Relaxed structures: I4/mmm In(101) on Im-3m Cs(110)

17 cells of In(101) on 6 of Cs(110), with [1-5-1] along [1-10]; the film is strained by +1.2% and −1.8% in the plane and +0.7% along its normal. The learned potential PET-MAD placed the film on the substrate, for up to three pairs of terminations. DFT then relaxed up to 6 Å on each side of the interface, with the rest of the substrate held and the rest of the film rigid, and the same atoms of each slab alone.

The interface (Cs18In85), relaxed in r2SCAN+rVV10:
103
Lattice="-7.1136 5.0301 0 -10.6704 -15.0902 0 0 0 35.84" pbc="T T F"
Cs -12.447 -10.061 6.671
Cs -14.226 -5.031 6.671
Cs -8.891 -5.031 6.671
Cs -10.669 -0.001 6.671
Cs -5.334 -0.001 6.671
Cs -7.112 5.029 6.671
Cs -8.892 -12.575 11.021
Cs -10.67 -7.545 11.021
Cs -5.335 -7.545 11.021
Cs -7.114 -2.515 11.021
Cs -1.778 -2.515 11.021
Cs -3.557 2.515 11.021
Cs -12.508 -10.145 15.252
Cs -7.115 -10.05 15.266
Cs -5.378 0.009 15.272
Cs -0.04 0.011 15.259
Cs -10.594 0.066 15.267
Cs -8.889 -5.062 15.385
In -12.866 -13.081 18.231
In -11.399 -7.434 18.228
In -6.773 -2.745 18.238
In -5.933 -5.974 18.335
In -5.36 2.895 18.294
In -10.453 -10.668 18.447
In -8.257 -8.217 18.445
In -12.21 -4.202 18.442
In -9.902 -1.941 18.443
In -7.717 0.517 18.395
In -16.834 -8.871 18.632
In -14.506 -6.667 18.591
In -3.676 -3.501 18.648
In -1.38 -1.272 18.554
In -13.753 -9.857 18.678
In -4.457 -0.328 18.744
In -9.093 -5.086 18.91
In -11.591 -14.386 21.129
In -12.298 -11.185 21.113
In -6.957 -9.645 21.109
In -10.084 -8.726 21.057
In -5.525 -4.056 21.1
In -11.72 -2.272 21.068
In -6.334 -0.81 21.124
In -9.446 0.09 21.139
In -3.964 1.696 21.088
In -7.097 2.39 21.077
In -9.216 -11.99 21.179
In -15.57 -10.297 21.189
In -13.168 -7.934 21.155
In -7.667 -6.465 21.214
In -11.019 -5.567 21.189
In -8.563 -3.07 21.186
In -3.122 -1.677 21.248
In -10.928 -12.341 23.84
In -14.067 -11.453 23.84
In -8.627 -9.973 23.84
In -11.765 -9.086 23.84
In -14.904 -8.198 23.84
In -6.325 -7.606 23.84
In -9.464 -6.719 23.84
In -12.602 -5.831 23.84
In -4.024 -5.239 23.84
In -7.162 -4.352 23.84
In -10.301 -3.464 23.84
In -4.861 -1.984 23.84
In -7.999 -1.097 23.84
In -2.559 0.383 23.84
In -5.698 1.27 23.84
In -8.836 2.158 23.84
In -6.535 4.525 23.84
In -12.748 -12.867 26.491
In -10.446 -10.5 26.491
In -13.584 -9.613 26.491
In -16.723 -8.725 26.491
In -8.145 -8.133 26.491
In -11.283 -7.245 26.491
In -14.421 -6.358 26.491
In -5.843 -5.766 26.491
In -8.982 -4.878 26.491
In -12.12 -3.991 26.491
In -3.542 -3.399 26.491
In -6.68 -2.511 26.491
In -9.818 -1.624 26.491
In -1.24 -1.032 26.491
In -4.379 -0.144 26.491
In -7.517 0.743 26.491
In -5.216 3.111 26.491
In -11.433 -14.272 29.206
In -9.131 -11.904 29.206
In -12.269 -11.017 29.206
In -15.408 -10.129 29.206
In -6.83 -9.537 29.206
In -9.968 -8.65 29.206
In -13.106 -7.762 29.206
In -7.667 -6.283 29.206
In -10.805 -5.395 29.206
In -5.365 -3.915 29.206
In -8.503 -3.028 29.206
In -11.642 -2.14 29.206
In -3.064 -1.548 29.206
In -6.202 -0.661 29.206
In -9.34 0.227 29.206
In -3.901 1.706 29.206
In -7.039 2.594 29.206

The strained slab of I4/mmm In(101) alone (In85), relaxed in r2SCAN+rVV10:
85
Lattice="-7.1136 5.0301 0 -10.6704 -15.0902 0 0 0 24" pbc="T T F"
In -12.869 -13.117 6.641
In -10.566 -10.747 6.641
In -13.708 -9.868 6.64
In -16.845 -8.976 6.641
In -8.265 -8.38 6.64
In -11.408 -7.497 6.642
In -14.545 -6.61 6.639
In -5.962 -6.016 6.641
In -9.103 -5.131 6.642
In -12.244 -4.244 6.64
In -3.666 -3.647 6.639
In -6.803 -2.762 6.642
In -9.942 -1.878 6.64
In -1.367 -1.281 6.638
In -4.505 -0.391 6.64
In -7.646 0.491 6.639
In -5.343 2.859 6.642
In -9.254 -12.098 9.312
In -12.388 -11.209 9.312
In -15.529 -10.326 9.312
In -6.953 -9.733 9.311
In -10.089 -8.839 9.312
In -13.231 -7.957 9.311
In -7.785 -6.475 9.312
In -10.927 -5.588 9.312
In -5.484 -4.108 9.312
In -8.623 -3.222 9.313
In -11.764 -2.336 9.312
In -3.182 -1.743 9.31
In -6.32 -0.854 9.311
In -9.463 0.029 9.311
In -0.88 0.621 9.311
In -4.016 1.513 9.312
In -7.16 2.395 9.311
In -11.058 -12.566 11.991
In -14.197 -11.678 11.991
In -8.757 -10.199 11.991
In -11.895 -9.311 11.991
In -15.034 -8.424 11.991
In -6.456 -7.832 11.991
In -9.594 -6.944 11.991
In -12.732 -6.056 11.991
In -4.154 -5.465 11.991
In -7.293 -4.577 11.991
In -10.431 -3.689 11.991
In -4.991 -2.21 11.991
In -8.129 -1.322 11.991
In -2.689 0.157 11.991
In -5.828 1.045 11.991
In -8.966 1.932 11.991
In -6.665 4.3 11.991
In -12.878 -13.093 14.642
In -10.576 -10.726 14.642
In -13.715 -9.838 14.642
In -16.853 -8.95 14.642
In -8.275 -8.359 14.642
In -11.413 -7.471 14.642
In -14.552 -6.583 14.642
In -5.973 -5.992 14.642
In -9.112 -5.104 14.642
In -12.25 -4.216 14.642
In -3.672 -3.624 14.642
In -6.81 -2.737 14.642
In -9.949 -1.849 14.642
In -1.37 -1.257 14.642
In -4.509 -0.37 14.642
In -7.647 0.518 14.642
In -5.346 2.885 14.642
In -9.261 -12.13 17.357
In -12.4 -11.242 17.357
In -15.538 -10.355 17.357
In -6.96 -9.763 17.357
In -10.098 -8.875 17.357
In -13.236 -7.987 17.357
In -7.797 -6.508 17.357
In -10.935 -5.62 17.357
In -5.495 -4.141 17.357
In -8.634 -3.253 17.357
In -11.772 -2.366 17.357
In -3.194 -1.774 17.357
In -6.332 -0.886 17.357
In -9.47 0.001 17.357
In -0.892 0.593 17.357
In -4.031 1.481 17.357
In -7.169 2.369 17.357
